Relaxed structures from a DFT study of one Ir atom on free-standing monolayer 1T-ZrS2 with one S vacancy in the upper face

They can include metastable forms and reference structures, such as a clean host or a free molecule. Learned potentials proposed many of the starting structures, and made any amorphous part.

A slab (IrS31Zr16, net moment 3 μB), relaxed in r2SCAN+rVV10:
48
Lattice="14.7135 0 0 -7.3568 12.7423 0 0 0 17" pbc="T T F"
S -0.121 2.228 6.844
S -5.528 11.479 6.943
S 3.789 2.217 6.969
S 10.986 2.151 7.123
S -1.898 5.33 7.145
S -1.801 11.652 7.1
S 7.372 2.175 7.178
S 1.834 5.284 7.2
S 5.555 5.377 7.213
S 9.115 5.353 7.23
S -3.689 8.422 7.183
S 0.007 8.459 7.207
S 5.513 11.638 7.152
S 1.854 11.661 7.168
S 3.711 8.473 7.262
S 7.33 8.511 7.287
Zr 1.793 1.023 7.982
Zr 5.504 1.039 8.528
Zr 12.988 1.05 8.541
Zr -0.047 4.219 8.522
Zr 3.803 4.289 8.476
Zr -3.654 10.62 8.519
Zr 9.218 1.075 8.563
Zr 11.038 4.225 8.554
Zr 0.02 10.613 8.608
Zr 3.694 10.661 8.635
Zr 7.404 4.236 8.719
Zr -1.864 7.424 8.67
Zr 1.839 7.43 8.653
Zr 9.187 7.459 8.694
Zr 7.399 10.754 8.657
Zr 5.539 7.508 8.769
S 3.558 0.041 9.795
S 1.452 2.657 9.948
S 7.323 0.01 10
S 11.074 0.038 10.018
Ir 0.247 0.447 9.99
S 5.421 3.149 10.022
S 12.82 3.201 10.002
S 0.001 6.283 10.037
S -1.862 9.582 10.027
S 9.199 3.155 10.081
S 3.654 6.274 10.074
S 11.035 6.354 10.085
S -5.487 9.641 10.06
S 1.832 9.557 10.071
S 5.553 9.653 10.125
S 7.362 6.365 10.156

A slab (IrS31Zr16, net moment 3 μB), relaxed in r2SCAN+rVV10:
48
Lattice="14.7135 0 0 -7.3568 12.7423 0 0 0 17" pbc="T T F"
S 5.401 11.615 6.828
S 10.921 2.137 7.072
S 3.803 2.198 7.074
S 7.309 8.392 7.073
S 0.002 2.056 7.166
S 7.335 2.122 7.195
S -1.845 5.297 7.162
S 1.846 5.302 7.198
S 5.503 5.295 7.195
S 9.183 5.304 7.167
S -3.694 8.499 7.162
S -0.014 8.489 7.181
S 3.666 8.483 7.191
S -5.578 11.719 7.166
S -1.844 11.693 7.198
S 1.821 11.678 7.191
Zr 12.761 0.972 8.342
Zr 7.22 10.568 8.342
Zr 2.074 1.2 8.351
Zr 9.215 1.052 8.62
Zr -0.028 4.221 8.615
Zr 11.027 4.234 8.607
Zr 7.371 4.258 8.641
Zr -1.857 7.425 8.604
Zr 1.828 7.441 8.611
Zr 9.179 7.436 8.607
Zr 5.517 7.458 8.621
Zr -3.716 10.611 8.616
Zr 0 10.609 8.611
Zr 3.714 10.641 8.609
Zr 5.614 1.05 8.676
Zr 3.714 4.34 8.676
S 12.866 3.068 9.947
S 9.088 9.612 9.947
S 3.588 0.044 9.991
S 1.83 3.089 9.991
S -0.026 6.341 10.044
S 11.018 6.363 10.036
S -1.88 9.553 10.044
S 10.979 0.151 10.111
S 5.516 3.187 10.085
S 9.195 3.203 10.058
S 3.646 6.381 10.104
S 7.37 6.364 10.059
S 5.618 9.436 10.112
S 1.852 9.567 10.051
S -0.009 12.713 10.103
Ir 5.621 11.742 10.172

A slab (IrS31Zr16, net moment 3 μB), relaxed in r2SCAN+rVV10:
48
Lattice="14.7135 0 0 -7.3568 12.7423 0 0 0 17" pbc="T T F"
Ir 5.462 9.451 6.762
S 10.852 2.22 7.11
S 7.475 8.33 7.09
S 3.844 2.219 7.173
S 3.518 8.387 7.169
S 5.609 11.736 7.168
S 0.027 2.082 7.305
S 7.342 2.145 7.338
S -1.859 5.311 7.326
S 1.846 5.271 7.321
S 5.535 5.289 7.326
S 9.186 5.261 7.324
S -3.657 8.5 7.319
S -0.045 8.482 7.293
S -1.855 11.701 7.325
S 1.807 11.693 7.264
S -5.603 11.723 7.388
Zr 12.598 1.183 8.334
Zr 2.111 1.24 8.458
Zr 7.329 10.331 8.547
Zr 3.726 10.601 8.629
Zr 0.005 4.268 8.746
Zr 9.176 7.408 8.739
Zr 1.869 7.474 8.72
Zr 5.503 7.452 8.699
Zr 0.011 10.588 8.7
Zr 9.126 1.034 8.757
Zr 5.592 1.054 8.812
Zr 7.359 4.264 8.838
Zr 11.002 4.321 8.805
Zr 3.716 4.357 8.812
Zr -1.841 7.44 8.764
Zr -3.682 10.607 8.759
S 11.143 0.04 10.025
S 3.6 0.058 10.125
S 12.863 3.024 10.056
S 1.846 3.1 10.126
S 1.868 9.584 10.141
S 9.138 9.553 10.14
S 5.507 3.188 10.238
S 9.206 3.154 10.216
S -0.001 6.351 10.182
S 3.677 6.424 10.227
S 7.334 6.403 10.199
S 11.021 6.372 10.235
S -1.845 9.575 10.195
S 5.545 9.632 10.222
S 0.019 12.712 10.237

A slab (IrS31Zr16, net moment 3 μB), relaxed in r2SCAN+rVV10:
48
Lattice="14.7135 0 0 -7.3568 12.7423 0 0 0 17" pbc="T T F"
S 7.365 8.008 6.676
S 5.307 11.756 6.806
S 3.86 2.227 6.903
S 10.864 2.248 6.915
S -5.406 11.724 6.876
S -0.001 2.035 7.003
S -1.883 5.316 7.036
S 1.888 5.311 7.025
S 0.014 8.483 7.006
S -1.801 11.711 7.03
S 7.372 2.149 7.086
S 5.532 5.321 7.142
S 9.194 5.313 7.137
S -3.747 8.498 7.074
S 3.791 8.516 7.104
S 1.856 11.691 7.09
Zr 7.293 10.377 7.339
Zr 2.12 1.213 8.147
Zr 12.601 1.231 8.152
Zr 0.001 4.254 8.395
Zr -1.855 7.431 8.441
Zr 1.853 7.433 8.444
Zr 0.041 10.606 8.437
Zr 5.607 1.056 8.539
Zr 9.117 1.061 8.536
Zr -3.599 10.626 8.467
Zr 3.749 4.345 8.577
Zr 7.36 4.272 8.556
Zr 10.962 4.366 8.599
Zr 5.595 7.529 8.649
Zr 9.087 7.565 8.617
Zr 3.745 10.623 8.56
Ir 7.236 9.662 9.621
S 3.568 0.053 9.814
S 1.818 3.073 9.799
S 12.902 3.086 9.811
S 11.169 0.07 9.851
S 0.006 6.34 9.868
S 1.807 9.542 9.904
S -1.824 9.559 9.892
S 5.509 3.159 9.994
S 9.209 3.163 9.997
S -3.648 6.421 9.986
S 3.63 6.375 9.99
S 0.012 12.697 10
S 7.366 6.303 10.056
S -5.265 9.564 10.139
S 5.088 9.431 10.324

A slab (IrS31Zr16, net moment 3 μB), relaxed in r2SCAN+rVV10:
48
Lattice="14.7135 0 0 -7.3568 12.7423 0 0 0 17" pbc="T T F"
S -5.091 11.888 6.539
S 7.281 8.054 6.832
S 3.832 2.256 7.087
S -3.688 8.441 7.108
S -0.113 2.063 7.225
S 0.012 8.508 7.243
Zr 7.733 10.454 7.168
S 5.436 11.72 7.194
S -1.709 11.766 7.152
S 7.388 2.162 7.319
S 9.211 5.213 7.268
S -1.89 5.257 7.268
S 1.84 5.318 7.259
S 5.51 5.307 7.338
S 3.693 8.556 7.323
S 1.848 11.692 7.349
S 11.046 2.089 7.357
Zr 2.005 1.151 8.191
Zr -3.585 10.668 8.381
Zr 9.158 7.392 8.54
Zr -1.854 7.423 8.618
Zr 5.568 1.069 8.711
Zr -0.001 4.218 8.659
Zr 3.691 4.319 8.75
Zr 1.808 7.446 8.712
Zr 5.502 7.529 8.747
Zr 0.05 10.619 8.725
Zr 12.841 0.972 8.789
Zr 9.198 1.054 8.783
Zr 11.031 4.225 8.821
Zr 7.335 4.253 8.784
Zr 3.741 10.61 8.886
Ir 6.445 11.072 9.196
S 8.769 9.943 9.415
S -3.874 12.724 9.857
S 1.835 2.988 9.966
S -1.999 9.603 10.002
S -0.052 6.352 10.097
S 7.413 6.485 10.113
S 10.965 6.469 10.088
S -1.784 3.129 10.183
S 5.486 3.169 10.194
S 9.175 3.212 10.235
S 3.655 6.389 10.165
S 1.748 9.514 10.217
S -0.064 12.735 10.195
S 10.97 0.056 10.276
S 5.325 9.419 10.461

A slab (IrS31Zr16, net moment 3 μB), relaxed in r2SCAN+rVV10:
48
Lattice="14.7135 0 0 -7.3568 12.7423 0 0 0 17" pbc="T T F"
S -0.001 2.296 6.913
S -5.371 11.597 6.913
S 5.366 11.596 6.91
Ir 14.71 0 6.956
S 3.825 2.21 6.971
S 10.886 2.211 6.974
S 7.356 8.325 6.975
S 1.876 5.354 7.149
S 3.656 8.437 7.147
S -1.783 11.693 7.148
S 1.776 11.694 7.147
S 7.355 2.156 7.171
S 5.542 5.295 7.172
S 9.168 5.296 7.174
S -1.881 5.355 7.151
S -3.661 8.438 7.151
S -0.003 8.495 7.182
Zr 2.052 1.187 8.255
Zr 12.659 1.186 8.258
Zr 7.354 10.373 8.258
Zr -0.001 4.211 8.492
Zr -3.712 10.637 8.491
Zr 3.707 10.637 8.486
Zr 5.568 1.044 8.598
Zr 9.142 1.045 8.599
Zr 3.687 4.303 8.597
Zr 11.024 4.302 8.601
Zr -1.827 7.443 8.641
Zr 1.821 7.444 8.639
Zr 5.474 7.398 8.598
Zr 9.234 7.397 8.602
Zr -0.002 10.602 8.637
Zr 7.355 4.247 8.698
S 3.579 0.044 9.906
S 11.13 0.041 9.906
S 1.826 3.08 9.907
S 12.884 3.08 9.909
S 5.598 9.622 9.906
S 9.108 9.623 9.908
S -0.002 6.312 10.03
S -1.893 9.588 10.03
S 1.888 9.587 10.029
S 7.354 0.018 10.086
S 5.49 3.171 10.05
S 9.219 3.171 10.052
S 3.692 6.363 10.087
S 7.354 6.402 10.052
S 11.017 6.363 10.09

A slab (IrS31Zr16, net moment 3 μB), relaxed in r2SCAN+rVV10:
48
Lattice="14.7135 0 0 -7.3568 12.7423 0 0 0 17" pbc="T T F"
S 3.702 2.131 7.049
S -0.001 2.177 6.973
S 7.359 8.47 7.047
S -5.48 11.658 6.974
S 5.475 11.656 6.973
S 7.358 2.117 7.079
S 11.011 2.134 7.055
S -1.845 5.325 7.062
S 1.837 5.326 7.056
S 5.522 5.304 7.063
S 9.198 5.306 7.073
S -3.671 8.487 7.06
S -0.004 8.496 7.086
S 3.663 8.488 7.054
S -1.83 11.681 7.062
S 1.824 11.68 7.063
Zr 1.733 1.001 8.471
Zr 12.975 1.003 8.468
Zr 5.486 1.071 8.496
Zr 9.222 1.068 8.498
Zr 0.001 4.228 8.49
Zr 3.666 4.222 8.476
Zr 11.043 4.223 8.492
Zr 7.353 4.25 8.511
Zr -1.849 7.426 8.531
Zr 1.847 7.427 8.53
Zr 5.536 7.455 8.473
Zr 9.171 7.455 8.486
Zr -3.692 10.624 8.485
Zr 0 10.628 8.527
Zr 3.694 10.624 8.486
Zr 7.355 10.744 8.478
S -1.828 3.173 9.93
S 1.829 3.18 9.923
S 3.686 6.368 9.935
S 7.35 6.378 9.948
S 11.023 6.371 9.946
S -5.523 9.578 9.929
S 1.845 9.566 9.949
S 5.515 9.568 9.922
S -3.706 12.737 9.933
S 3.701 12.738 9.933
Ir -0.004 0.007 10.027
S 7.352 0.009 9.95
S 5.509 3.191 9.95
S 9.195 3.189 9.955
S -0.003 6.366 9.951
S -1.854 9.568 9.95

A slab (IrS31Zr16, net moment 3 μB), relaxed in r2SCAN+rVV10:
48
Lattice="14.7135 0 0 -7.3568 12.7423 0 0 0 17" pbc="T T F"
S 0.056 2.236 6.918
S -5.382 11.654 6.918
S 10.816 2.211 6.96
S -1.862 5.314 7.048
S 7.333 8.243 6.959
S -3.674 8.454 7.047
S 1.874 5.347 7.113
S 9.121 5.253 7.084
S 0.067 8.521 7.123
S -1.778 11.674 7.113
S 3.629 2.083 7.152
S 7.315 2.094 7.177
S 5.481 5.269 7.177
S 3.705 8.546 7.205
S 1.907 11.66 7.205
S 5.577 11.702 7.222
Zr 12.808 1.331 8.155
Zr 7.567 10.408 8.155
Zr -1.81 7.437 8.445
Zr 0.019 4.291 8.493
Zr 10.982 4.287 8.502
Zr 9.214 7.347 8.5
Zr -3.621 10.593 8.491
Zr 1.556 0.885 8.572
Zr 5.423 1.048 8.558
Zr 9.165 1.045 8.619
Zr 3.631 4.154 8.559
Zr 7.299 4.2 8.623
Zr 1.881 7.437 8.599
Zr 5.499 7.395 8.618
Zr 0.035 10.633 8.6
Zr 3.733 10.637 8.764
Ir 6.844 12.435 9.579
S 12.857 3.167 9.865
S -3.657 6.372 9.943
S 9.182 9.533 9.864
S -3.796 12.669 9.95
S 11.139 0.127 9.958
S 1.728 3.101 9.95
S 5.466 3.143 10.046
S 9.212 3.204 10.012
S 3.67 6.334 10.034
S -0.026 6.363 9.959
S 7.392 6.358 10.011
S -1.848 9.519 9.959
S 5.69 9.566 9.957
S -0.026 12.735 10.034
S 1.854 9.552 10.082
